Relaxed point defects in CaHgMo2O8 (I-4)

Each is one defect in a periodic cell, named by the atoms that it adds and removes. Nearby atoms may have rearranged, and its site needn't be the most stable one. Unless it was free, the lattice is the bulk crystal's, which may come from another functional.

O in place of one Mo atom (Ca5Hg5Mo9O41, charge -1, atomic moments summing to 2.6 μB), loosely relaxed in r2SCAN:
60
Lattice="-7.8545 -2.6182 5.6833 -7.8545 -2.6182 -5.6833 2.6182 -7.8545 5.6833" pbc="T T T"
O -6.545 -3.459 -3.761
Hg -7.897 -5.261 -2.866
Mo -5.26 -2.627 -2.837
O -6.337 -6.87 -2.015
O -9.66 -3.872 -1.854
O -4.516 -3.851 -1.8
O -8.692 -6.596 -1.036
O -3.422 -1.373 -0.939
O -7.095 -3.876 -0.846
Mo -7.777 -7.892 -0.181
Ca -10.447 -5.227 0.001
Ca -5.271 -5.222 0.006
Mo -2.649 -2.645 0.009
O -6.553 -7.073 0.809
O -8.977 -8.628 0.864
O -11.859 -6.908 0.994
O -3.943 -3.396 0.981
O -1.366 -1.864 0.954
O -3.851 -8.699 1.099
O -9.117 -3.302 1.085
O -9.108 -5.957 1.834
O -1.465 -4.488 1.766
O -6.54 -9.722 1.9
O -3.937 -6.002 1.878
O -6.574 -4.453 1.881
O -11.814 -4.45 1.924
Hg -5.27 -7.876 2.829
Mo -7.842 -5.256 2.843
Mo -2.652 -5.253 2.837
Mo -7.845 -10.467 2.851
Hg -10.508 -7.845 2.854
Hg -5.236 -2.617 2.855
O -7.121 -6.608 3.742
O -8.655 -9.177 3.766
O -1.79 -6.509 3.791
O -3.381 -3.971 3.807
O -3.416 -9.256 3.872
O -8.592 -4.044 3.893
O -11.701 -11.801 4.185
O -4.43 -6.537 4.615
O -9.535 -11.726 4.687
O 0.868 -6.675 4.708
O -9.743 -6.535 4.685
O -11.404 -9.187 4.781
O -6.086 -9.193 4.789
O -5.972 -4.131 4.825
Mo -10.616 -10.539 5.593
Ca -7.95 -7.894 5.65
Ca -2.599 -7.794 5.683
Ca -7.775 -2.689 5.704
Mo -5.225 -10.409 5.756
Mo -5.188 -5.406 5.78
O -9.298 -9.733 6.511
O -6.6 -6.132 6.553
O -3.983 -9.549 6.668
O -3.914 -6.443 7.199
O -1.202 -8.602 7.49
O -6.547 -8.479 7.778
Hg -7.885 -10.493 8.539
O -5.703 -7.767 8.514

O in place of one Mo atom (Ca5Hg5Mo9O41, charge -3, atomic moments summing to 0.9 μB), loosely relaxed in r2SCAN:
60
Lattice="-7.8545 -2.6182 5.6833 -7.8545 -2.6182 -5.6833 2.6182 -7.8545 5.6833" pbc="T T T"
O -6.713 -3.439 -3.736
Mo -5.259 -2.63 -3.02
Hg -7.865 -5.265 -2.871
O -6.306 -6.912 -2.041
O -9.493 -3.929 -1.868
O -4.596 -3.834 -1.907
O -8.642 -6.586 -1.017
O -7.031 -3.932 -0.808
O -3.48 -1.362 -0.839
Mo -7.742 -7.91 -0.2
Ca -10.422 -5.195 0.02
Ca -5.231 -5.235 0.012
Mo -2.703 -2.648 0.052
O -8.943 -8.623 0.832
O -6.471 -7.135 0.771
O -12.224 -6.497 0.906
O -1.371 -1.891 0.91
O -3.696 -8.801 1.145
O -4.009 -3.377 1.068
O -9.079 -3.318 1.058
O -9.066 -5.973 1.836
O -1.517 -4.468 1.796
O -3.999 -6.003 1.923
O -6.586 -4.513 1.871
O -6.587 -9.743 1.966
O -11.667 -4.361 1.978
Hg -10.578 -7.887 2.83
Hg -5.245 -7.921 2.837
Mo -7.826 -5.276 2.886
Mo -2.694 -5.265 2.864
Hg -5.282 -2.572 2.908
Mo -7.854 -10.474 3.002
O -7.173 -6.686 3.741
O -3.374 -9.297 3.785
O -8.635 -9.05 3.751
O -1.803 -6.484 3.825
O -8.668 -4.059 3.877
O -3.374 -3.993 3.877
O -11.592 -11.922 4.328
O -4.427 -6.522 4.615
O -9.156 -11.442 4.656
O -6.111 -9.238 4.744
O 0.86 -6.715 4.674
O -9.863 -6.562 4.7
O -6.112 -4.336 4.673
O -11.421 -9.251 4.804
Mo -10.558 -10.616 5.531
Mo -5.214 -10.449 5.709
Ca -7.978 -7.882 5.679
Ca -2.655 -7.749 5.731
Ca -7.754 -2.695 5.653
Mo -5.174 -5.366 5.818
O -9.362 -9.67 6.55
O -4 -9.549 6.613
O -6.59 -6.126 6.582
O -3.839 -6.312 7.071
O -1.165 -8.556 7.561
O -6.557 -8.505 7.744
Hg -7.91 -10.49 8.547
O -5.682 -7.81 8.483

Ca in place of one O atom (Ca6Hg5Mo10O39, charge +2), relaxed in r2SCAN:
60
Lattice="-7.8545 -2.6182 5.6833 -7.8545 -2.6182 -5.6833 2.6182 -7.8545 5.6833" pbc="T T T"
Ca -7.909 -2.741 -5.287
O -6.416 -3.437 -3.703
Hg -7.998 -5.237 -2.81
Mo -5.232 -2.593 -2.691
O -5.851 -6.114 -1.829
O -9.781 -3.832 -1.845
O -4.407 -3.814 -1.7
O -8.422 -6.694 -0.978
O -7.18 -3.85 -0.939
O -3.503 -1.354 -0.935
O -12.192 -4.159 -0.653
Mo -2.569 -2.62 -0.116
Mo -7.642 -7.941 0.003
Ca -10.252 -5.292 0.017
Ca -5.444 -4.997 0.235
O -3.935 -8.649 0.75
O -11.825 -6.809 0.822
O -3.705 -3.532 0.846
O -8.97 -8.7 0.897
O -6.489 -7.01 0.979
O -9.132 -3.172 1.045
O -1.356 -1.898 0.967
O -1.281 -4.527 1.817
O -9.084 -6.047 1.885
O -3.954 -5.962 1.876
O -6.659 -9.58 1.952
O -11.865 -4.424 1.992
O -6.84 -4.423 2.058
Hg -5.18 -7.771 2.845
Hg -10.435 -7.716 2.759
Mo -2.548 -5.32 2.775
Mo -7.945 -10.41 2.88
Hg -4.813 -2.743 2.851
Mo -7.943 -5.378 3.069
O -11.812 -10.73 3.811
O -1.744 -6.598 3.765
O -9.116 -9.43 3.909
O -3.564 -9.217 3.906
O -7.03 -6.635 3.913
O -3.12 -4.08 3.875
O -8.771 -4.023 3.969
O -6.296 -9.173 4.609
O -9.539 -6.479 4.558
O 1.162 -6.538 4.749
O -4.393 -6.366 4.692
O -6.24 -4.059 4.829
Mo -10.52 -10.641 5.412
Mo -5.341 -10.338 5.551
Ca -2.586 -7.797 5.65
Ca -7.946 -7.9 5.679
Mo -5.192 -5.176 5.726
O -9.556 -9.577 6.431
O -4.115 -9.535 6.548
O -6.313 -6.106 6.86
O -3.834 -6.615 7.31
O -1.145 -8.621 7.455
O -6.277 -8.457 7.805
Mo -5.169 -7.203 8.372
Hg -8.038 -10.494 8.501
Ca -4.985 -10.198 8.665

Ca in place of one O atom (Ca6Hg5Mo10O39, charge +4), loosely relaxed in r2SCAN:
60
Lattice="-7.8545 -2.6182 5.6833 -7.8545 -2.6182 -5.6833 2.6182 -7.8545 5.6833" pbc="T T T"
Ca -7.838 -2.796 -5.321
O -6.476 -3.576 -3.686
Mo -5.254 -2.686 -2.783
Hg -8.233 -5.085 -2.651
O -6.156 -6.258 -1.956
O -4.398 -3.897 -1.801
O -10.109 -3.761 -1.687
O -8.69 -6.792 -1.054
O -3.344 -1.4 -0.98
O -7.247 -3.918 -0.932
Mo -7.655 -7.96 -0.117
Mo -2.573 -2.642 -0.002
Ca -5.358 -5.113 0.085
Ca -10.296 -5.287 0.157
O -8.799 -8.835 0.893
O -11.764 -7.124 0.912
O -6.597 -7.006 0.907
O -3.831 -3.494 0.935
O -4.005 -8.672 1.084
O -1.357 -1.904 1.092
O -9.067 -3.252 1.159
O -11.907 -4.592 1.792
O -1.288 -4.575 1.911
O -6.492 -9.754 2.045
O -3.603 -6.075 1.96
O -9.11 -6.044 1.975
O -6.686 -4.397 1.958
Mo -7.961 -10.367 2.8
Hg -5.224 -7.862 2.857
Hg -10.513 -7.784 2.904
Hg -4.597 -2.638 2.851
Mo -2.424 -5.355 2.998
Mo -7.822 -5.306 2.951
O -8.854 -9.113 3.679
O -1.543 -6.688 3.821
O -3.437 -9.324 3.918
O -6.902 -6.532 3.858
O -3.41 -4.152 4.048
O -8.523 -3.993 3.965
O -10.842 -11.666 4.233
O -4.2 -6.542 4.612
O -5.946 -3.86 4.599
O -6.155 -9.165 4.747
O 1.289 -6.496 4.71
O -9.554 -6.448 4.711
O -11.521 -9.047 4.928
Mo -4.957 -5.113 5.348
Mo -10.789 -10.471 5.595
Ca -8.019 -7.989 5.577
Mo -5.29 -10.399 5.657
Ca -2.529 -7.935 5.666
O -9.201 -10.014 6.228
O -6.316 -5.984 6.424
O -4.015 -9.655 6.633
O -1.192 -8.665 7.406
O -6.419 -8.497 7.671
O -3.949 -7.101 7.767
Mo -5.677 -6.928 7.881
Hg -8.064 -10.653 8.371
Ca -4.927 -9.949 8.763

Ca in place of one Mo atom (Ca6Hg5Mo9O40, charge -4), relaxed in r2SCAN:
60
Lattice="-7.8545 -2.6182 5.6833 -7.8545 -2.6182 -5.6833 2.6182 -7.8545 5.6833" pbc="T T T"
O -6.57 -3.362 -3.724
Mo -5.235 -2.539 -2.878
Hg -7.819 -5.222 -2.731
O -9.575 -3.938 -1.902
O -4.502 -3.74 -1.818
O -6.499 -6.423 -1.564
O -8.958 -6.727 -0.987
O -3.321 -1.293 -0.956
O -6.962 -3.556 -0.684
Mo -7.663 -7.739 -0.224
Ca -10.472 -5.238 -0.002
Ca -5.327 -5.172 -0.031
Mo -2.62 -2.617 -0.002
O -8.792 -8.745 0.69
O -3.857 -8.731 1.023
O -6.61 -6.983 1.028
O -11.966 -6.745 0.99
O -8.987 -3.721 0.983
O -3.943 -3.319 0.958
O -1.294 -1.92 0.953
O -1.494 -4.502 1.82
O -6.487 -9.767 1.885
O -9.17 -6.132 1.896
O -3.983 -5.945 1.887
O -11.773 -4.338 1.897
O -6.526 -4.496 1.96
Hg -10.459 -7.887 2.738
Hg -5.236 -7.855 2.841
Mo -7.857 -5.318 2.81
Mo -7.774 -10.476 2.872
Mo -2.697 -5.235 2.877
Hg -5.268 -2.632 2.942
O -8.596 -9.143 3.721
O -1.875 -6.569 3.724
O -3.328 -9.107 3.793
O -7.147 -6.605 3.798
O -3.514 -3.921 3.788
O -8.594 -4.116 3.866
O -11.825 -11.909 4.112
O -11.577 -9.305 4.596
O 1.103 -6.408 4.6
O -9.365 -11.6 4.692
O -6.111 -9.233 4.656
O -9.775 -6.562 4.725
O -4.362 -6.478 4.658
O -6.127 -4.299 4.992
Mo -10.661 -10.591 5.455
Ca -7.76 -2.685 5.648
Ca -7.92 -7.947 5.715
Ca -2.554 -7.76 5.715
Mo -5.353 -10.283 5.908
Mo -5.119 -5.424 5.909
O -9.535 -9.58 6.366
O -4.067 -9.366 6.766
O -6.406 -6.336 6.769
O -3.801 -6.587 7.25
O -6.669 -9.116 7.25
O -1.121 -8.593 7.497
Hg -7.869 -10.439 8.415
Ca -5.234 -7.853 8.524

Hg in place of one O atom (Ca5Hg6Mo10O39, charge +2), loosely relaxed in r2SCAN:
60
Lattice="-7.8545 -2.6182 5.6833 -7.8545 -2.6182 -5.6833 2.6182 -7.8545 5.6833" pbc="T T T"
Ca -7.873 -2.807 -5.373
O -6.456 -3.515 -3.714
Mo -5.217 -2.664 -2.779
Hg -8.115 -5.111 -2.673
O -6.1 -6.364 -1.994
O -4.356 -3.934 -1.848
O -9.827 -3.803 -1.738
O -8.745 -6.675 -0.995
O -7.096 -3.917 -0.948
O -3.372 -1.406 -0.909
Mo -7.852 -7.905 -0.05
Ca -5.243 -5.255 0.007
Mo -2.597 -2.663 0.049
Ca -10.444 -5.127 0.105
O -6.623 -7.053 0.873
O -11.728 -7.008 0.863
O -9.064 -8.705 0.964
O -3.863 -3.505 0.982
O -9.097 -3.312 1.024
O -3.953 -8.748 1.099
O -1.359 -1.887 1.081
O -3.753 -6.103 1.844
O -6.637 -9.716 1.912
O -9.117 -5.975 1.895
O -6.597 -4.476 1.853
O -11.865 -4.443 1.903
O -1.362 -4.435 1.908
Hg -5.101 -2.64 2.693
Hg -5.266 -7.893 2.819
Mo -7.933 -10.421 2.881
Hg -10.433 -7.804 2.871
Mo -2.54 -5.337 2.863
Mo -7.827 -5.234 2.869
O -8.776 -9.15 3.789
O -1.718 -6.57 3.827
O -7.014 -6.517 3.799
O -3.392 -9.313 3.911
O -3.527 -4.183 3.924
O -8.578 -3.978 3.904
O -6.145 -9.21 4.639
O -4.315 -6.599 4.622
O -6.041 -3.936 4.644
O -9.617 -6.48 4.744
O 0.915 -6.539 4.716
O -11.343 -9.325 4.844
O -9.741 -11.691 4.882
Mo -4.906 -5.072 5.321
Mo -5.275 -10.433 5.612
Ca -7.948 -7.908 5.573
Ca -2.543 -7.915 5.668
Mo -10.51 -10.474 5.883
O -4.028 -9.597 6.503
O -6.297 -5.915 6.454
O -9.175 -9.624 6.744
O -6.507 -8.447 7.442
O -1.233 -8.66 7.528
O -3.904 -7.003 7.565
Mo -5.64 -6.973 7.8
Hg -7.797 -10.525 8.557
Hg -4.683 -9.321 9.228

Hg in place of one O atom (Ca5Hg6Mo10O39, charge +4), loosely relaxed in r2SCAN:
60
Lattice="-7.8545 -2.6182 5.6833 -7.8545 -2.6182 -5.6833 2.6182 -7.8545 5.6833" pbc="T T T"
Ca -7.905 -2.872 -5.273
O -6.409 -3.536 -3.695
Mo -5.201 -2.664 -2.767
Hg -8.22 -5.18 -2.711
O -6.166 -5.864 -2.096
O -4.313 -3.867 -1.79
O -9.887 -3.753 -1.74
O -8.541 -6.723 -0.935
O -3.345 -1.362 -0.945
O -7.206 -3.808 -0.85
Mo -7.699 -7.945 0.031
Ca -10.388 -5.206 0.033
Ca -5.337 -5.181 0.043
Mo -2.615 -2.676 -0.04
O -11.711 -6.944 0.797
O -3.958 -8.82 0.934
O -3.875 -3.526 0.866
O -8.938 -8.77 0.997
O -6.537 -7.035 1.004
O -9.234 -3.203 1.091
O -1.425 -1.954 1.096
O -3.867 -6.089 1.81
O -1.385 -4.624 1.811
O -11.867 -4.501 1.836
O -9.018 -5.925 1.909
O -6.591 -4.456 1.918
O -6.607 -9.701 1.993
Mo -7.996 -10.42 2.837
Hg -10.345 -7.672 2.75
Mo -2.602 -5.374 2.827
Hg -4.95 -2.796 2.751
Hg -5.172 -7.914 2.856
Mo -7.748 -5.306 2.957
O -8.896 -9.222 3.801
O -6.975 -6.609 3.846
O -1.671 -6.622 3.777
O -3.279 -4.037 3.803
O -3.404 -9.285 3.907
O -8.535 -3.991 4
O -11.99 -9.885 4.29
O -9.949 -11.942 4.632
O -4.208 -6.451 4.573
O -9.541 -6.446 4.641
O -6.014 -4.081 4.627
O -6.056 -9.105 4.798
O 1.147 -6.52 4.806
Mo -10.741 -10.639 5.488
Ca -7.946 -7.914 5.629
Mo -5.033 -5.223 5.555
Ca -2.522 -7.873 5.66
Mo -5.296 -10.366 5.75
O -9.516 -9.713 6.318
O -6.167 -6.123 6.674
O -4.016 -9.616 6.813
O -3.751 -6.752 7.433
O -1.284 -8.721 7.516
O -6.307 -8.354 7.801
Mo -5.266 -7.009 8.317
Hg -8.155 -10.528 8.378
Hg -5.189 -9.986 8.848

Hg in place of one O atom (Ca5Hg6Mo10O39, charge +3, atomic moments summing to 0.8 μB), loosely relaxed in r2SCAN:
60
Lattice="-7.8545 -2.6182 5.6833 -7.8545 -2.6182 -5.6833 2.6182 -7.8545 5.6833" pbc="T T T"
Ca -7.865 -2.842 -5.338
O -6.464 -3.539 -3.669
Mo -5.229 -2.674 -2.747
Hg -8.155 -5.09 -2.642
O -6.129 -6.298 -2.009
O -4.338 -3.932 -1.834
O -9.873 -3.783 -1.718
O -8.724 -6.668 -0.986
O -7.106 -3.882 -0.914
O -3.364 -1.397 -0.901
Mo -7.818 -7.913 -0.081
Ca -5.239 -5.26 0.014
Ca -10.447 -5.133 0.111
Mo -2.599 -2.668 0.05
O -11.733 -7.042 0.834
O -9.012 -8.724 0.936
O -6.619 -7.067 0.871
O -3.854 -3.529 0.974
O -9.103 -3.301 1.041
O -3.982 -8.777 1.085
O -1.382 -1.896 1.111
O -3.728 -6.147 1.836
O -6.597 -4.462 1.831
O -6.634 -9.735 1.935
O -9.114 -5.956 1.92
O -11.905 -4.467 1.887
O -1.345 -4.479 1.888
Hg -5.066 -2.646 2.713
Hg -5.264 -7.918 2.83
Mo -2.524 -5.361 2.849
Mo -7.96 -10.425 2.871
Hg -10.415 -7.782 2.869
Mo -7.815 -5.207 2.869
O -8.782 -9.139 3.777
O -1.674 -6.576 3.827
O -6.978 -6.472 3.798
O -3.498 -4.193 3.902
O -8.538 -3.893 3.88
O -3.401 -9.324 3.96
O -4.293 -6.592 4.61
O -5.995 -3.864 4.569
O -6.097 -9.185 4.709
O 1.009 -6.531 4.67
O -9.58 -6.442 4.727
O -9.848 -11.74 4.791
O -11.397 -9.363 4.827
Mo -4.903 -5.061 5.269
Ca -7.951 -7.918 5.572
Mo -5.25 -10.415 5.679
Ca -2.543 -7.906 5.68
Mo -10.552 -10.508 5.849
O -6.304 -5.875 6.4
O -4.003 -9.598 6.649
O -9.181 -9.689 6.675
O -1.278 -8.677 7.536
O -6.459 -8.413 7.487
O -3.917 -7.003 7.639
Mo -5.655 -6.885 7.785
Hg -7.864 -10.574 8.545
Hg -4.814 -9.366 9.161

Mo in place of one O atom (Ca5Hg5Mo11O39, charge +2), loosely relaxed in r2SCAN:
60
Lattice="-7.8545 -2.6182 5.6833 -7.8545 -2.6182 -5.6833 2.6182 -7.8545 5.6833" pbc="T T T"
Ca -7.909 -2.636 -5.62
Mo -5.217 -2.821 -2.922
Hg -7.958 -5.316 -2.811
O -4.32 -4.011 -1.928
O -9.511 -3.678 -1.822
O -5.808 -6.935 -1.63
O -6.969 -4.148 -1.121
O -8.637 -6.616 -0.903
O -3.5 -1.393 -0.852
Mo -7.903 -2.712 -0.495
Mo -7.831 -7.883 0.039
Ca -10.421 -5.24 -0.023
Ca -5.222 -5.245 0.079
Mo -2.584 -2.584 0.089
O -9.162 -3.403 0.729
O -3.897 -8.753 0.934
O -11.832 -6.966 0.867
O -9.119 -8.614 1.03
O -6.602 -7.015 0.972
O -3.699 -3.617 0.96
O -1.378 -1.712 1.054
O -14.246 -6.296 1.701
O -6.656 -9.592 1.774
O -3.898 -6.117 1.897
O -11.888 -4.458 1.881
O -6.8 -4.39 1.906
O -1.287 -4.389 1.89
O -9.141 -5.922 1.967
Mo -7.836 -10.377 2.833
Hg -5.192 -7.831 2.794
Mo -2.665 -5.149 2.808
Hg -10.367 -7.808 2.906
Mo -7.897 -5.288 3.012
Hg -5.634 -1.954 3.404
O -8.602 -3.57 3.577
O -7.08 -6.65 3.749
O -3.516 -9.54 3.755
O -8.647 -9.12 3.801
O -3.448 -3.94 3.781
O -1.979 -6.358 3.915
O -6.048 -9.079 4.54
O 0.75 -6.577 4.746
O -9.389 -6.141 4.652
O -6.374 -4.345 4.793
O -9.457 -11.535 4.918
O -11.141 -9.195 4.897
O -4.508 -6.505 4.876
Ca -7.868 -7.908 5.687
Ca -2.569 -7.832 5.707
Mo -5.285 -5.273 5.822
Mo -10.417 -10.41 5.918
O -3.95 -9.706 6.315
O -9.204 -9.558 6.924
O -6.302 -6.406 6.961
O -6.473 -8.88 7.416
O -1.198 -8.639 7.607
O -3.743 -7.027 7.607
Mo -5.211 -10.299 7.669
Mo -5.277 -7.593 8.245
Hg -8.162 -10.489 8.711

Mo in place of one O atom (Ca5Hg5Mo11O39, charge +3, atomic moments summing to 0.9 μB), loosely relaxed in r2SCAN:
60
Lattice="-7.8545 -2.6182 5.6833 -7.8545 -2.6182 -5.6833 2.6182 -7.8545 5.6833" pbc="T T T"
Mo -5.234 -2.856 -2.959
Hg -8.041 -5.314 -2.819
O -4.314 -4.014 -1.945
O -9.521 -3.64 -1.85
O -5.753 -6.84 -1.666
O -6.967 -4.19 -1.198
O -8.629 -6.626 -0.86
O -3.549 -1.381 -0.871
Mo -7.877 -2.724 -0.603
Ca -10.426 -5.223 -0.047
Ca -5.306 -10.477 0.06
Mo -7.833 -7.879 0.098
Ca -5.208 -5.235 0.104
Mo -2.61 -2.564 0.062
O -9.114 -3.424 0.682
O -11.796 -6.969 0.847
O -3.919 -8.752 0.941
O -3.681 -3.618 0.948
O -6.595 -6.988 1.008
O -1.41 -1.693 1.029
O -9.13 -8.642 1.077
O -14.221 -6.377 1.637
O -6.67 -9.57 1.765
O -3.877 -6.128 1.916
O -11.921 -4.468 1.867
O -6.789 -4.41 1.945
O -1.252 -4.408 1.9
Mo -7.705 -2.627 1.878
O -9.118 -5.964 1.951
Mo -7.865 -10.36 2.803
Hg -5.209 -7.816 2.808
Mo -2.645 -5.16 2.823
Hg -10.374 -7.82 2.944
Mo -7.943 -5.333 3.057
O -8.622 -3.607 3.558
O -3.601 -9.604 3.687
O -8.648 -9.119 3.81
O -7.085 -6.634 3.841
O -3.429 -3.942 3.777
O -1.978 -6.359 3.944
O -6.038 -9.042 4.585
O -9.4 -6.112 4.62
O -6.296 -4.251 4.722
O 0.779 -6.516 4.768
O -9.493 -11.532 4.923
O -4.52 -6.488 4.904
O -11.119 -9.17 4.956
Ca -7.878 -7.961 5.715
Ca -2.572 -7.81 5.723
Mo -5.28 -5.197 5.785
Mo -10.424 -10.408 5.964
O -3.905 -9.761 6.255
O -6.314 -6.42 6.935
O -9.169 -9.586 6.957
O -6.374 -8.976 7.605
O -1.234 -8.651 7.606
O -3.757 -7.069 7.682
Mo -5.368 -7.497 8.184
Hg -8.142 -10.483 8.742
Hg -3.102 -9.617 9.091

Mo in place of one Ca atom (Ca4Hg5Mo11O40, charge +4), loosely relaxed in r2SCAN:
60
Lattice="-7.8545 -2.6182 5.6833 -7.8545 -2.6182 -5.6833 2.6182 -7.8545 5.6833" pbc="T T T"
O -6.782 -3.414 -3.838
Mo -5.386 -2.689 -2.905
Hg -7.845 -5.249 -2.788
O -4.494 -3.961 -2.044
O -9.686 -3.853 -1.906
O -5.993 -6.934 -1.629
O -8.555 -6.57 -0.973
O -6.992 -3.841 -0.977
O -3.459 -1.388 -1.043
Mo -7.683 -7.836 -0.068
Ca -10.446 -5.28 -0.018
Ca -5.19 -5.208 0.012
Mo -7.853 -2.618 -0.004
Mo -2.636 -2.445 0.065
O -4.174 -9.024 0.668
O -1.063 -1.441 0.663
O -8.939 -8.581 0.868
O -12.005 -7.13 0.855
O -6.623 -7.012 1.039
O -9.074 -3.479 0.969
O -3.901 -3.315 0.974
O -12.179 -4.483 1.624
O -6.308 -9.674 1.842
O -3.787 -6.151 1.846
O -6.616 -4.446 1.896
O -1.438 -4.319 1.852
O -9.195 -5.978 2.034
Mo -7.706 -10.4 2.776
Hg -10.473 -7.853 2.839
Mo -2.616 -5.235 2.838
Hg -5.225 -2.605 2.782
Hg -5.243 -7.844 2.891
Mo -7.927 -5.083 2.897
O -8.597 -9.132 3.643
O -3.405 -9.236 3.782
O -1.702 -6.411 3.828
O -3.534 -4.061 3.826
O -8.653 -3.687 3.832
O -7.101 -6.141 4.054
O -9.634 -11.704 4.64
O -6.097 -9.249 4.71
O -4.541 -6.522 4.699
O -11.198 -9.387 4.814
O -9.747 -6.321 4.816
O 1.172 -6.787 5.011
O -6.413 -3.676 5.014
Mo -5.41 -5.253 5.606
Mo -10.455 -10.644 5.749
Ca -7.898 -7.881 5.695
Mo 2.619 -7.851 5.681
Ca -2.646 -7.81 5.664
O -4.011 -9.611 6.649
O -9.185 -9.775 6.654
O -6.466 -6.075 6.717
O -0.913 -8.61 7.306
O -6.472 -8.638 7.583
O -3.896 -7.111 7.719
Hg -7.865 -10.477 8.468
Mo -5.166 -7.999 8.587
O -4.44 -9.396 9.518

Mo in place of one Ca atom (Ca4Hg5Mo11O40, charge +3, atomic moments summing to 0.9 μB), loosely relaxed in r2SCAN:
60
Lattice="-7.8545 -2.6182 5.6833 -7.8545 -2.6182 -5.6833 2.6182 -7.8545 5.6833" pbc="T T T"
O -6.777 -3.37 -3.971
Mo -5.378 -2.66 -2.985
Hg -7.852 -5.264 -2.823
O -4.575 -3.93 -2.059
O -9.683 -3.85 -1.956
O -5.993 -6.817 -1.659
O -3.456 -1.38 -1.051
O -8.577 -6.608 -0.975
O -7.061 -3.881 -0.974
Mo -7.72 -7.856 -0.028
Ca -10.427 -5.263 -0.021
Ca -5.208 -5.189 0.015
Mo -2.615 -2.481 0.022
O -4.093 -8.901 0.746
O -1.142 -1.568 0.744
O -8.994 -8.576 0.934
O -11.95 -7.133 0.934
O -6.618 -7.017 1.045
O -9.119 -3.411 0.967
O -3.862 -3.338 0.972
O -6.311 -9.719 1.711
O -12.054 -4.48 1.653
O -3.827 -6.093 1.844
O -1.406 -4.378 1.845
O -6.62 -4.446 1.948
O -9.168 -5.898 2.051
Mo -7.713 -10.427 2.697
Hg -10.472 -7.853 2.839
Mo -2.617 -5.235 2.838
Hg -5.207 -2.615 2.818
Hg -5.238 -7.824 2.859
Mo -7.899 -5.093 2.978
O -8.517 -9.158 3.623
O -3.408 -9.238 3.729
O -1.759 -6.445 3.832
O -3.475 -4.024 3.832
O -7.101 -6.269 4.025
O -8.607 -3.694 3.964
O -9.636 -11.707 4.632
O -11.197 -9.332 4.744
O -6.031 -9.205 4.71
O -4.515 -6.479 4.704
O -9.752 -6.375 4.743
O 1.049 -6.709 4.931
O -6.284 -3.758 4.933
Mo -10.476 -10.606 5.706
Mo -5.236 -10.47 5.68
Ca -7.882 -7.898 5.698
Ca -2.664 -7.826 5.661
Mo -5.372 -5.232 5.654
O -3.97 -9.678 6.649
O -9.228 -9.749 6.653
O -6.472 -6.073 6.727
O -1.033 -8.608 7.333
O -6.468 -8.643 7.631
O -3.923 -7.193 7.738
Hg -7.883 -10.474 8.5
Mo -5.193 -7.995 8.664
O -4.483 -9.395 9.649
Mo -5.235 -10.471 11.364

Mo in place of one Hg atom (Ca5Hg4Mo11O40, charge +4), loosely relaxed in r2SCAN:
60
Lattice="-7.8545 -2.6182 5.6833 -7.8545 -2.6182 -5.6833 2.6182 -7.8545 5.6833" pbc="T T T"
O -6.467 -3.455 -3.904
Hg -7.878 -5.321 -2.871
Mo -5.374 -2.595 -2.861
O -6.033 -6.572 -1.886
O -4.506 -3.805 -1.905
O -9.723 -3.732 -1.848
O -7.048 -3.632 -1.164
O -3.473 -1.389 -0.996
O -8.522 -6.56 -0.819
Ca -5.285 -5.164 -0.086
Ca -10.468 -5.236 -0.005
Mo -2.617 -2.618 -0.013
Mo -7.716 -7.816 0.123
O -11.8 -7.181 0.806
O -9.154 -3.283 0.821
O -3.843 -3.467 0.975
O -1.387 -1.771 0.971
O -4.146 -8.618 1.056
O -6.325 -7.083 1.064
O -8.889 -8.653 1.172
O -8.95 -5.975 1.833
O -11.988 -4.5 1.833
O -6.628 -4.388 1.774
O -1.424 -4.507 1.892
O -6.307 -9.345 2.16
O -4.165 -6.358 2.154
Mo -5.233 -7.848 2.835
Mo -2.634 -5.377 2.847
Mo -7.71 -5.258 2.823
Hg -5.21 -2.526 2.813
Mo -7.824 -10.338 2.857
Hg -10.554 -7.83 2.862
O -3.744 -8.917 3.509
O -6.727 -6.779 3.525
O -8.585 -4.053 3.782
O -3.352 -4.138 3.836
O -8.688 -9.259 3.911
O -1.773 -6.468 3.893
O -6.036 -4.2 4.501
O -5.995 -8.945 4.618
O -4.464 -6.765 4.609
O -9.624 -6.469 4.685
O -11.318 -9.212 4.822
O 0.837 -6.49 4.835
O -9.803 -11.769 4.856
Mo -5.2 -5.372 5.549
Mo -5.269 -10.326 5.576
Ca -7.809 -2.683 5.596
Mo -10.615 -10.506 5.789
Ca -7.918 -7.897 5.756
Ca -2.543 -7.801 5.766
O -3.975 -9.62 6.543
O -6.489 -6.071 6.523
O -9.454 -9.67 6.847
O -6.5 -8.64 7.549
O -1.177 -8.584 7.576
O -3.957 -7.054 7.56
Hg -7.763 -10.491 8.545
Mo -5.234 -7.845 8.52
O -4.449 -9.113 9.493
